Relaxed structures from a DFT study of interstitial O near the interface of amorphous HfO2 on amorphous In3GaZn2O8

They can include metastable forms and reference structures, such as a clean host or a free molecule. Learned potentials proposed many of the starting structures, and made any amorphous part.

A periodic cell (Ga10Hf40In30O161Zn20), relaxed in r2SCAN:
261
Lattice="11 0 0 0 11 0 0 0 26.6804" pbc="T T T"
O 4.345 5.734 0.331
In 1.721 9.246 0.266
O 5.057 0.009 0.512
Ga 0.84 4.082 0.739
O 3.473 8.256 0.724
In 9.624 1.836 0.949
O 10.508 5.391 0.913
Zn 5.061 1.876 1.079
O 0.395 7.787 1.13
O 7.002 5.295 1.425
Zn 6.9 7.383 1.418
O 7.409 9.653 1.473
O 8.847 7.338 1.58
In 9.607 9.386 1.792
O 0.578 2.613 1.908
O 0.695 10.216 1.9
In 1.876 0.956 1.982
O 1.939 5.05 1.983
In 4.864 9.506 1.956
In 3.656 6.503 2.113
Zn 7.216 0.424 2.26
In 8.879 5.266 2.342
O 3.564 2.166 2.411
Ga 0.728 6.453 2.404
O 9.227 0.406 2.472
O 6.422 2.279 2.502
Zn 5.919 4.122 2.458
O 9.139 3.201 2.76
O 5.385 7.608 2.756
O 3.127 10.411 2.925
Zn 3.025 3.798 3.304
O 2.11 7.34 3.292
O 4.597 5.022 3.473
O 5.786 10.717 3.529
O 10.504 5.922 3.667
In 1.531 9.251 3.697
Zn 4.244 0.861 3.818
O 10.257 9.091 3.885
Zn 7.742 2.445 3.965
In 10.989 3.398 3.98
O 0.684 1.288 4.248
O 7.883 5.635 4.236
In 9.942 0.133 4.507
In 5.771 6.593 4.664
In 9.239 7.382 4.678
O 1.851 3.951 4.798
O 8.007 0.71 4.942
O 7.285 8.112 4.872
In 6.643 9.963 5.313
O 3.493 1.365 5.465
O 9.787 3.674 5.637
O 7.045 3.119 5.672
O 3.836 6.929 5.659
O 1.849 9.317 5.747
Ga 8.082 4.671 5.857
In 1.535 1.19 6.211
In 2.605 5.288 6.216
O 4.745 9.732 6.314
O 6.317 5.54 6.375
O 10.664 0.055 6.507
Ga 3.358 8.488 6.506
O 9.907 7.955 6.555
Ga 4.252 0.434 6.88
Zn 5.492 3.619 6.859
In 7.626 1.454 6.959
Zn 0.33 9.188 6.978
O 7.46 10.377 7.197
O 5.559 1.594 7.393
O 8.822 5.343 7.442
O 3.821 4.259 7.497
O 1.008 5.57 7.467
In 10.58 4.006 7.655
O 2.726 0.325 7.879
O 0.856 2.285 7.906
Ga 9.156 7.077 7.946
O 9.084 2.347 8.078
Zn 6.384 6.091 8.19
O 2.849 8.116 8.241
In 10.318 0.591 8.547
O 6.341 4.103 8.786
O 7.553 7.586 8.761
O 0.499 9.776 8.859
Zn 1.477 6.759 8.97
In 7.02 9.694 9.08
Zn 2.159 1.952 9.314
O 10.404 7.05 9.307
Zn 5.411 1.328 9.397
In 4.334 4.491 9.55
In 2.639 9.806 9.505
O 4.965 10.398 9.577
O 7.279 1.229 9.684
In 8.02 3.387 9.742
O 9.053 10.046 9.716
O 10.044 4.282 9.778
O 3.996 2.47 9.866
O 5.32 6.454 9.854
O 2.681 5.686 10.204
Ga 10.511 8.82 10.276
O 10.435 1.21 10.502
O 2.338 0.479 10.715
O 1.357 8.027 10.691
Ga 9.807 5.95 10.806
In 7.068 7.133 11.042
In 3.811 7.21 11.124
In 8.517 0.567 11.219
O 1.669 2.986 11.171
O 8.017 5.293 11.165
O 6.662 9.16 11.166
O 9.199 7.709 11.415
In 10.613 3.059 11.516
O 3.552 9.175 11.591
Ga 5.146 10.161 11.552
Zn 0.787 0.412 11.818
O 8.506 2.71 11.753
In 3.566 1.95 11.909
O 10.861 9.718 12.048
O 4.078 4.105 12.057
In 2.045 4.836 12.054
O 5.428 0.916 12.232
O 10.878 5.221 12.172
O 5.467 6.781 12.567
In 1.409 8.377 12.771
Zn 8.042 4.229 12.886
O 10.847 1.557 13.123
O 2.673 6.609 13.141
O 8.136 10.8 13.072
Ga 5.011 5.11 13.249
In 9.281 8.901 13.248
O 2.588 1.015 13.554
O 5.221 9.87 13.665
O 6.391 4.053 13.794
O 10.802 7.454 13.831
O 1.315 4.002 13.928
Zn 5.918 8.081 14.001
O 7.787 7.827 14.12
Hf 6.349 0.443 14.22
Zn 3.402 10.4 14.336
O 9.137 4.691 14.406
Hf 10.974 5.582 14.382
Zn 9.61 0.994 14.51
Hf 1.208 2.151 14.624
O 2.346 8.761 14.641
O 4.327 5.283 14.985
O 10.931 9.802 15.05
O 5.171 1.921 15.102
Hf 3.163 6.979 15.32
O 8.054 0.503 15.415
O 0.335 0.166 15.54
O 10.434 2.584 15.557
Zn 8.282 6.718 15.551
O 4.925 7.948 15.676
Hf 5.796 3.882 15.772
O 1.499 5.926 15.833
O 2.424 2.374 16.22
O 5.829 10.744 16.169
O 10.004 5.963 16.269
O 3.038 10.726 16.271
O 7.462 2.818 16.401
Hf 9.208 3.919 16.44
O 6.969 5.43 16.373
Hf 1.319 9.62 16.658
Hf 4.305 1.168 16.85
O 7.626 7.918 17.075
Hf 5.806 8.931 17.211
Hf 7.782 0.925 17.342
O 4.614 3.401 17.341
O 2.486 7.862 17.278
O 10.786 8.236 17.476
O 0.135 4.113 17.6
Hf 0.638 6.38 17.672
O 9.444 10.662 17.69
Hf 2.022 3.307 17.916
O 9.26 2.082 18.214
O 8.622 4.659 18.244
O 5.928 1.269 18.311
Hf 7.06 6.023 18.346
O 5.284 7.383 18.432
Hf 9.022 8.787 18.366
O 4.467 9.912 18.517
O 7.198 10.016 18.535
O 1.254 10.618 18.462
O 3.349 1.854 18.666
O 2.188 5.176 18.724
O 0.895 2.114 19.114
Hf 10.484 0.541 19.218
O 5.964 4.803 19.329
Hf 5.221 2.988 19.434
Hf 10.053 3.665 19.437
Hf 3.59 8.151 19.374
O 10.676 5.856 19.525
O 8.32 7.168 19.514
O 1.488 7.705 19.758
O 9.982 9.469 20.033
Hf 5.893 10.7 20.043
Hf 2.488 0.649 20.079
O 6.818 2.426 20.491
O 4.504 1.036 20.722
O 9.821 1.925 20.694
Hf 1.527 5.767 20.652
O 3.624 6.575 20.662
O 2.712 9.696 20.74
O 8.728 4.478 20.754
O 5.077 9.034 20.905
O 0.629 0.167 21.002
O 0.498 3.968 21.035
O 4.273 3.684 21.133
Hf 9.289 6.333 21.153
Hf 0.694 9.06 21.198
O 7.318 10.661 21.4
O 2.29 1.903 21.708
O 0.097 6.966 21.896
Hf 7.475 3.465 21.987
Hf 0.308 2.124 22.076
O 8.028 7.61 22.099
Hf 4.397 5.486 22.214
O 6.411 5.194 22.377
O 2.258 5.628 22.545
Hf 4.138 2.138 22.643
Hf 3.903 9.123 22.592
Hf 8.21 9.523 22.664
O 1.96 8.553 22.827
O 10.225 9.389 22.81
O 4.193 0.021 23.111
O 8.854 5.371 23.095
O 6.18 2.346 23.249
O 8.891 2.602 23.269
O 4.807 7.36 23.276
O 4.033 4.043 23.621
O 0.602 0.662 23.726
O 0.432 3.238 23.807
Hf 7.253 6.587 23.805
Hf 1.345 6.859 23.832
O 7.272 8.649 24.264
O 8.614 10.917 24.255
Hf 9.727 4.192 24.533
O 3.207 1.826 24.551
Hf 7.518 1.699 24.678
Hf 10.506 10.242 24.697
O 6.13 0.182 24.922
O 10.925 5.897 24.909
O 3.742 9.191 24.858
O 5.75 5.778 24.997
O 2.801 6.296 25.056
O 0.582 8.493 25.245
Hf 4.122 0.113 25.258
Hf 1.173 1.888 25.267
O 8.049 3.504 25.488
O 8.39 6.277 25.502
Hf 3.868 4.307 25.592
Hf 4.483 7.373 25.594
Hf 7.281 9.887 26.075
O 10.839 0.568 26.203
O 10.603 3.125 26.195
O 9.287 9.148 26.22
O 5.301 3.134 26.338
O 2.175 3.503 26.279
Zn 6.767 4.682 26.302
Hf 10.025 7.106 26.356
O 2.38 0.305 26.505
O 7.925 0.961 26.642
O 6.04 8.284 26.554

A periodic cell (Ga10Hf40In30O161Zn20, charge -2), relaxed in r2SCAN:
261
Lattice="11 0 0 0 11 0 0 0 26.6804" pbc="T T T"
In 1.633 9.253 0.206
O 4.28 5.702 0.313
O 4.984 0.026 0.5
Ga 0.78 4.078 0.723
O 3.376 8.249 0.69
In 9.568 1.813 0.903
O 10.469 5.4 0.912
Zn 5.042 1.889 1.059
O 0.325 7.801 1.107
O 6.956 5.285 1.431
Zn 6.855 7.378 1.427
O 7.38 9.663 1.455
O 8.795 7.335 1.581
In 9.557 9.385 1.759
In 1.849 0.952 1.946
O 0.534 2.595 1.886
In 4.816 9.481 1.9
O 0.647 10.224 1.867
O 1.887 5.034 1.98
In 3.612 6.492 2.088
Zn 7.174 0.414 2.259
In 8.842 5.257 2.334
O 3.535 2.158 2.398
Ga 0.676 6.452 2.371
O 9.192 0.408 2.459
O 6.387 2.268 2.509
Zn 5.89 4.109 2.473
O 9.109 3.191 2.749
O 5.328 7.596 2.762
O 3.087 10.406 2.895
Zn 2.989 3.793 3.283
O 2.062 7.336 3.257
O 4.561 5.01 3.469
O 5.746 10.687 3.509
O 10.47 5.918 3.655
In 1.494 9.248 3.662
Zn 4.207 0.835 3.805
O 10.227 9.081 3.864
Zn 7.73 2.427 3.966
In 10.977 3.366 3.966
O 0.675 1.258 4.247
O 7.857 5.595 4.239
In 9.926 0.115 4.498
In 5.753 6.557 4.67
In 9.224 7.364 4.676
O 1.838 3.926 4.794
O 7.269 8.084 4.838
O 7.986 0.676 4.931
In 6.619 9.934 5.288
O 3.491 1.324 5.475
O 9.783 3.622 5.628
O 3.816 6.886 5.642
O 7.051 3.076 5.691
O 1.841 9.301 5.717
Ga 8.081 4.635 5.863
In 1.533 1.117 6.219
In 2.628 5.22 6.24
O 4.732 9.697 6.287
O 6.327 5.514 6.392
O 10.652 0.004 6.504
Ga 3.345 8.456 6.479
O 9.933 7.896 6.55
Ga 4.26 0.396 6.893
Zn 5.519 3.57 6.903
In 7.638 1.388 6.971
Zn 0.344 9.144 6.98
O 7.455 10.308 7.179
O 5.578 1.537 7.412
O 8.851 5.29 7.434
O 3.854 4.222 7.537
O 1.024 5.502 7.474
In 10.591 3.935 7.662
O 2.737 0.271 7.888
O 0.874 2.219 7.914
Ga 9.207 7.016 7.96
O 9.11 2.263 8.078
Zn 6.451 6.027 8.229
O 2.857 8.082 8.211
In 10.338 0.516 8.573
O 6.398 4.024 8.795
O 7.613 7.524 8.764
O 0.532 9.715 8.858
Zn 1.513 6.717 8.964
In 7.046 9.606 9.074
Zn 2.186 1.915 9.346
O 10.451 6.955 9.32
Zn 5.462 1.233 9.438
In 2.684 9.756 9.527
In 4.405 4.434 9.607
O 4.985 10.319 9.578
O 7.341 1.113 9.687
O 9.096 9.944 9.718
In 8.053 3.28 9.785
O 10.066 4.171 9.777
O 4.056 2.401 9.87
O 5.4 6.389 9.883
O 2.742 5.681 10.185
Ga 10.56 8.732 10.306
O 10.468 1.093 10.546
O 2.382 0.428 10.747
O 1.414 7.981 10.675
Ga 9.836 5.825 10.825
O 1.72 2.944 11.113
In 3.898 7.192 11.126
O 6.701 9.098 11.135
O 8.042 5.195 11.174
In 7.145 7.074 11.169
In 8.552 0.421 11.259
O 9.287 7.594 11.439
In 10.666 2.931 11.556
O 3.593 9.145 11.609
Ga 5.21 10.106 11.619
Zn 0.841 0.309 11.846
O 8.542 2.588 11.783
In 3.645 1.918 11.928
O 4.138 4.115 11.989
In 2.076 4.828 11.991
O 10.918 9.617 12.083
O 5.558 0.897 12.185
O 10.879 5.021 12.18
O 5.497 6.782 12.576
In 1.467 8.299 12.784
Zn 8.063 4.12 12.921
O 8.225 10.584 13.093
O 10.987 1.459 13.204
Ga 4.998 5.127 13.247
O 2.803 6.66 13.156
In 9.424 8.627 13.382
O 2.843 1.022 13.65
O 5.35 9.864 13.643
O 1.598 3.988 13.821
O 6.362 4.037 13.762
O -0.001 7.144 13.785
O 7.784 7.554 13.977
Hf 6.632 0.446 14.148
Zn 5.974 8.068 14.088
O 9.064 4.662 14.45
Hf 0.043 5.255 14.44
Zn 3.571 10.352 14.446
Zn 9.963 0.372 14.562
Hf 1.341 2.117 14.66
O 2.195 8.886 14.765
O 4.334 5.312 14.985
O 10.337 9.533 15.049
O 8.343 1.195 15.154
O 5.423 1.864 15.2
Hf 3.131 6.964 15.338
O 10.868 3.209 15.521
Zn 8.316 6.738 15.593
O 0.841 0.479 15.747
O 4.854 7.976 15.678
Hf 5.868 3.954 15.759
O 1.551 5.792 15.927
O 6.684 10.507 15.968
O 2.636 2.502 16.227
O 10.015 5.937 16.285
O 6.944 5.509 16.379
Hf 0.878 9.618 16.401
O 3.994 10.52 16.371
Hf 9.227 3.93 16.5
O 7.428 2.958 16.591
Hf 4.298 1.406 16.814
Hf 7.827 0.964 17.105
O 7.534 7.954 17.072
Hf 5.648 9.166 17.197
O 2.397 7.815 17.286
O 4.717 3.596 17.376
O 10.667 8.212 17.442
O 9.478 10.675 17.549
Hf 0.577 6.398 17.678
O 0.102 4.205 17.771
Hf 1.964 3.379 17.902
O 9.371 2.122 18.069
O 5.923 1.285 18.154
O 8.584 4.729 18.279
Hf 6.971 6.122 18.332
O 5.202 7.428 18.347
Hf 8.898 8.836 18.34
O 1.327 10.562 18.383
O 7.18 10.067 18.566
O 3.388 1.994 18.679
O 2.192 5.204 18.787
O 4.515 9.865 18.86
O 0.952 2.07 19.041
Hf 10.549 0.52 19.109
Hf 3.408 8.118 19.163
Hf 5.216 3.066 19.375
Hf 9.983 3.684 19.456
O 6.022 4.865 19.484
O 8.252 7.221 19.518
O 10.61 5.9 19.586
O 1.377 7.719 19.768
O 10.045 9.487 19.911
Hf 2.578 0.563 19.962
Hf 6.157 10.986 20.142
O 6.786 2.297 20.412
O 9.869 1.9 20.612
O 3.631 6.726 20.639
O 4.513 1.078 20.728
Hf 1.454 5.785 20.653
O 8.693 4.472 20.82
O 2.855 9.606 20.766
O 0.718 0.134 20.923
O 0.487 3.963 21.001
O 4.279 3.721 21.098
Hf 9.22 6.369 21.163
Hf 0.644 9.071 21.2
O 7.841 10.945 21.161
O 2.286 1.91 21.59
O 5.743 9.566 21.642
Hf 7.352 3.448 21.923
O 0.032 6.976 21.938
Hf 0.337 2.087 21.98
Hf 4.368 5.547 22.142
O 7.93 7.639 22.093
O 6.371 5.193 22.405
O 2.242 5.668 22.512
Hf 4.043 2.186 22.603
Hf 3.947 9.195 22.597
Hf 7.876 9.597 22.555
O 10.01 9.406 22.725
O 1.906 8.59 22.846
O 3.965 0.113 23.144
O 8.835 5.458 23.115
O 6.085 2.32 23.19
O 8.727 2.662 23.237
O 4.751 7.35 23.266
O 3.99 4.101 23.574
O 0.535 0.641 23.662
O 0.324 3.203 23.743
Hf 7.201 6.614 23.803
Hf 1.294 6.895 23.8
O 8.453 10.933 24.201
O 7.118 8.641 24.312
Hf 9.654 4.204 24.491
O 3.129 1.933 24.566
Hf 10.357 10.227 24.567
Hf 7.412 1.732 24.664
O 3.746 9.22 24.826
O 6.023 0.209 24.898
O 10.88 5.896 24.904
O 5.709 5.803 25.01
O 2.744 6.315 25.047
Hf 4.026 0.172 25.238
Hf 1.067 1.892 25.217
O 0.478 8.505 25.202
O 7.998 3.517 25.495
Hf 3.795 4.287 25.545
O 8.323 6.285 25.522
Hf 4.43 7.372 25.562
O 10.727 0.564 26.114
Hf 7.186 9.892 26.051
O 10.54 3.134 26.172
O 2.089 3.517 26.248
O 9.196 9.149 26.176
O 5.258 3.115 26.281
Zn 6.708 4.698 26.298
Hf 9.966 7.113 26.32
O 2.288 0.318 26.471
O 7.838 0.97 26.621
O 5.923 8.314 26.637

A periodic cell (Ga10Hf40In30O161Zn20, charge +1, net moment 1 μB), relaxed in HSE06:
261
Lattice="11 0 0 0 11 0 0 0 26.6804" pbc="T T T"
O 4.35 5.779 0.333
In 1.724 9.242 0.28
O 5.053 0.032 0.544
O 3.486 8.286 0.722
Ga 0.833 4.078 0.759
O 10.508 5.391 0.919
In 9.644 1.826 0.962
Zn 5.06 1.892 1.12
O 0.416 7.78 1.124
O 7.034 5.31 1.425
Zn 6.906 7.396 1.425
O 7.432 9.671 1.469
O 8.861 7.357 1.565
In 9.61 9.4 1.796
O 0.596 2.593 1.914
O 0.694 10.214 1.903
In 1.893 0.945 1.95
O 1.942 5.067 1.972
In 4.849 9.522 1.97
In 3.66 6.528 2.111
Zn 7.211 0.419 2.29
O 3.553 2.158 2.438
Zn 5.94 4.141 2.447
In 8.896 5.275 2.351
Ga 0.735 6.459 2.412
O 9.229 0.415 2.483
O 6.442 2.291 2.516
O 9.169 3.214 2.771
O 5.381 7.63 2.758
O 3.107 10.41 2.926
Zn 3.022 3.822 3.281
O 2.119 7.362 3.274
O 4.603 5.042 3.447
O 5.766 10.712 3.549
O 10.49 5.975 3.66
In 1.52 9.253 3.696
Zn 4.21 0.851 3.84
O 10.244 9.104 3.885
Zn 7.764 2.442 3.97
In 10.994 3.363 3.997
O 7.886 5.641 4.235
O 0.645 1.29 4.297
In 9.925 0.125 4.516
In 5.752 6.593 4.659
In 9.218 7.396 4.665
O 1.838 3.99 4.764
O 7.262 8.107 4.88
O 7.996 0.688 4.95
In 6.618 9.948 5.322
O 3.448 1.324 5.493
O 9.787 3.685 5.634
O 7.052 3.107 5.676
O 3.812 6.912 5.672
O 1.827 9.304 5.743
Ga 8.076 4.666 5.844
In 1.508 1.13 6.234
In 2.58 5.274 6.211
O 6.301 5.524 6.345
O 4.721 9.713 6.322
O 10.636 0.025 6.517
O 9.882 7.921 6.547
Ga 3.331 8.474 6.507
Zn 5.486 3.609 6.847
Ga 4.233 0.41 6.894
In 7.598 1.441 6.951
Zn 0.296 9.165 6.968
O 7.408 10.377 7.209
O 5.536 1.583 7.386
O 8.793 5.311 7.446
O 3.812 4.26 7.478
O 1.003 5.515 7.483
In 10.557 3.974 7.642
O 2.716 0.295 7.905
O 0.829 2.25 7.906
Ga 9.133 7.042 7.931
O 9.059 2.315 8.067
Zn 6.362 6.063 8.16
O 2.805 8.111 8.241
In 10.289 0.58 8.538
O 7.526 7.558 8.742
O 6.317 4.099 8.793
O 0.455 9.766 8.86
Zn 1.458 6.728 8.969
In 6.995 9.646 9.073
Zn 2.146 1.92 9.309
O 10.38 7.025 9.288
Zn 5.383 1.321 9.39
In 4.299 4.472 9.513
In 2.593 9.782 9.508
O 4.992 10.388 9.58
O 7.247 1.296 9.709
In 7.995 3.377 9.733
O 9.004 10.042 9.718
O 10.008 4.256 9.767
O 5.279 6.426 9.831
O 3.967 2.469 9.881
O 2.669 5.665 10.229
Ga 10.48 8.803 10.25
O 10.398 1.194 10.491
O 2.311 0.451 10.724
O 1.291 8.018 10.694
Ga 9.786 5.924 10.779
In 7.011 7.073 10.99
In 3.798 7.177 11.12
In 8.475 0.577 11.185
O 1.642 2.971 11.18
O 8.002 5.274 11.174
O 6.63 9.095 11.174
O 9.148 7.681 11.344
In 10.597 3.048 11.483
O 3.531 9.133 11.53
Ga 5.122 10.127 11.538
Zn 0.736 0.391 11.794
O 8.513 2.7 11.765
In 3.519 1.918 11.912
O 4.029 4.053 12.116
In 2.03 4.804 12.066
O 10.804 9.7 12.068
O 5.368 0.886 12.234
O 10.873 5.231 12.151
O 5.42 6.73 12.553
In 1.338 8.327 12.754
Zn 8.034 4.209 12.897
O 8.086 10.805 13.038
O 10.858 1.578 13.104
O 2.617 6.599 13.147
In 9.142 8.844 13.105
Ga 4.995 5.063 13.26
O 2.555 1.011 13.582
O 5.149 9.842 13.648
O 6.399 4.068 13.837
O 10.704 7.496 13.817
O 1.266 4.006 13.96
Zn 5.87 8.058 13.972
O 7.739 7.808 14.117
Hf 6.263 0.436 14.214
Zn 9.421 1.06 14.287
Hf 10.953 5.618 14.349
Zn 3.329 10.363 14.343
O 9.208 4.572 14.404
Hf 1.172 2.162 14.629
O 2.227 8.748 14.658
O 4.307 5.271 14.987
O 10.409 10.323 14.995
O 5.172 1.937 15.127
Hf 3.154 6.964 15.283
O 7.942 0.6 15.384
O 0.543 10.795 15.423
O 10.395 2.359 15.596
Zn 8.265 6.738 15.572
O 4.899 7.943 15.674
Hf 5.8 3.911 15.813
O 1.478 5.959 15.796
O 2.397 2.332 16.231
O 9.996 5.947 16.232
O 5.759 10.715 16.15
O 3.04 10.722 16.3
Hf 9.272 3.857 16.428
O 6.925 5.486 16.389
O 7.47 2.87 16.456
Hf 4.322 1.181 16.863
Hf 1.537 9.517 16.914
O 7.668 7.948 17.075
Hf 5.824 8.919 17.198
Hf 7.809 0.956 17.336
O 4.569 3.389 17.345
O 2.563 7.811 17.293
O 10.842 8.247 17.44
O 0.169 4.093 17.551
Hf 0.613 6.318 17.638
O 9.497 10.706 17.682
Hf 2.077 3.291 17.92
O 9.274 2.105 18.236
O 8.688 4.688 18.195
O 5.952 1.274 18.306
Hf 7.117 6.029 18.356
Hf 9.06 8.827 18.358
O 5.362 7.396 18.466
O 4.507 9.886 18.532
O 7.233 10.043 18.503
O 1.335 10.602 18.56
O 3.378 1.841 18.694
O 2.174 5.18 18.693
O 0.921 2.116 19.109
Hf 10.505 0.575 19.259
O 6.008 4.777 19.272
Hf 10.08 3.687 19.436
Hf 5.258 2.985 19.465
O 10.716 5.873 19.509
O 8.385 7.204 19.507
Hf 3.717 8.136 19.494
O 1.59 7.744 19.81
O 10.044 9.505 20.008
Hf 5.916 10.698 20.033
Hf 2.524 0.679 20.148
O 6.854 2.434 20.506
Hf 1.566 5.789 20.645
O 4.545 1.032 20.745
O 9.85 1.955 20.7
O 8.728 4.506 20.712
O 3.683 6.495 20.657
O 2.758 9.738 20.812
O 5.094 9.019 20.93
O 0.652 0.203 21.032
O 0.513 3.992 21.026
O 4.34 3.682 21.168
Hf 9.325 6.344 21.155
Hf 0.738 9.085 21.219
O 7.346 10.622 21.371
O 2.321 1.942 21.745
O 0.134 6.983 21.878
Hf 7.516 3.486 21.999
Hf 0.329 2.158 22.103
O 8.069 7.606 22.106
Hf 4.419 5.487 22.275
O 6.437 5.207 22.391
O 2.278 5.641 22.542
Hf 3.917 9.158 22.649
Hf 4.18 2.153 22.683
Hf 8.236 9.52 22.669
O 10.249 9.395 22.808
O 1.982 8.567 22.853
O 4.229 0.053 23.145
O 8.882 5.353 23.067
O 6.222 2.36 23.256
O 8.927 2.615 23.272
O 4.808 7.377 23.28
O 0.613 0.686 23.732
O 4.053 4.04 23.657
O 0.448 3.261 23.827
Hf 7.29 6.583 23.81
Hf 1.367 6.865 23.838
O 8.638 10.911 24.245
O 7.304 8.644 24.264
O 3.228 1.833 24.586
Hf 9.734 4.22 24.561
Hf 7.561 1.696 24.676
Hf 10.533 10.251 24.701
O 10.953 5.913 24.917
O 3.772 9.213 24.861
O 6.155 0.199 24.952
O 5.774 5.807 25.001
O 2.829 6.306 25.049
Hf 4.145 0.13 25.295
Hf 1.183 1.904 25.275
O 0.607 8.508 25.252
O 8.044 3.51 25.47
O 8.443 6.237 25.475
Hf 3.854 4.338 25.625
Hf 4.509 7.395 25.603
Hf 7.316 9.894 26.079
O 10.861 0.574 26.201
O 10.6 3.123 26.209
O 9.315 9.154 26.218
O 2.167 3.517 26.293
Zn 6.768 4.679 26.308
O 5.274 3.194 26.417
Hf 10.043 7.115 26.371
O 2.387 0.296 26.519
O 7.972 0.966 26.627
O 6.064 8.305 26.551
